Relaxed structures: CaAg4P2

One point defect at a time was put into CaAg4P2: Ag-on-Ca antisite; Ag vacancy. The perfect cell has 28 atoms. Its lattice was held, and the atoms relaxed.

A neutral Ag-on-Ca antisite in CaAg4P2 (P42/mnm), 28-atom cell, relaxed in r2SCAN (VASP):
{"group": "Immm", "cell": {"a": 8.327, "b": 11.203, "c": 11.203}, "sites": [["Ag", "2a", 0, 0, 0], ["Ag", "8l", 0, 0.2122, 0.3744], ["Ag", "8l", 0, 0.3049, 0.1265], ["Ag", "16o", 0.2346, 0.1236, 0.1974], ["Ca", "2b", 0, 0.5, 0.5], ["Ca", "4f", 0.2445, 0, 0.5], ["P", "4i", 0, 0, 0.2939], ["P", "4j", 0, 0.5, 0.2335], ["P", "8n", 0.2478, 0.228, 0]]}

A neutral Ag-on-Ca antisite in CaAg4P2 (P42/mnm), 28-atom cell, relaxed in PBEsol (VASP):
{"group": "Immm", "cell": {"a": 8.177, "b": 11.082, "c": 11.082}, "sites": [["Ag", "2a", 0, 0, 0], ["Ag", "8l", 0, 0.212, 0.3748], ["Ag", "8l", 0, 0.3034, 0.1266], ["Ag", "16o", 0.2368, 0.1239, 0.1994], ["Ca", "2b", 0, 0.5, 0.5], ["Ca", "4f", 0.2461, 0, 0.5], ["P", "4i", 0, 0, 0.2928], ["P", "4j", 0, 0.5, 0.2329], ["P", "8n", 0.2468, 0.2261, 0]]}

A neutral Ag vacancy in CaAg4P2 (P42/mnm), 28-atom cell, relaxed in r2SCAN (VASP):
27
Lattice="0 0 8.3274 7.9217 0 4.1637 0 7.9217 4.1637" pbc="T T T"
Ag 2.615 0.654 2.006
Ag 0.672 2.675 1.982
Ag 4.569 1.323 4.164
P 2.192 2.169 4.164
Ag 1.358 4.57 4.164
P 6.216 1.734 6.232
P 1.741 6.187 6.232
Ag 2.615 0.654 6.322
Ag 0.672 2.675 6.345
Ca 3.916 3.958 6.282
Ca 0.033 0 8.327
Ag 4.63 1.332 8.327
P 2.292 2.4 8.327
Ag 6.62 3.313 8.327
P 5.619 5.667 8.327
Ag 3.144 6.404 8.327
Ca 0.045 7.898 8.327
P 6.216 1.734 10.423
Ca 3.916 3.958 10.373
Ag 7.316 5.318 10.413
P 1.741 6.187 10.422
Ag 5.286 7.267 10.364
Ag 6.549 3.338 12.491
P 5.743 5.723 12.491
Ag 3.33 6.573 12.491
Ag 7.316 5.318 14.569
Ag 5.286 7.267 14.619

A neutral Ag vacancy in CaAg4P2 (P42/mnm), 28-atom cell, relaxed in PBEsol (VASP):
27
Lattice="0 0 8.1772 7.8359 0 4.0886 0 7.8359 4.0886" pbc="T T T"
Ag 2.586 0.643 1.975
Ag 0.664 2.646 1.96
Ag 4.521 1.304 4.089
P 2.161 2.141 4.089
Ag 1.338 4.527 4.089
P 6.139 1.72 6.118
P 1.729 6.103 6.131
Ag 2.586 0.643 6.202
Ag 0.664 2.646 6.218
Ca 3.88 3.916 6.162
Ag 4.575 1.321 8.177
P 2.252 2.376 8.177
Ag 6.553 3.271 8.177
P 5.575 5.609 8.177
Ag 3.137 6.369 8.177
Ca 0.036 7.82 8.177
P 6.139 1.72 10.236
Ca 3.88 3.916 10.192
Ag 7.232 5.257 10.224
P 1.729 6.103 10.223
Ag 5.222 7.187 10.184
Ag 6.487 3.297 12.266
P 5.688 5.663 12.266
Ag 3.29 6.506 12.266
Ca 0.031 7.834 12.266
Ag 7.232 5.257 14.308
Ag 5.222 7.187 14.348
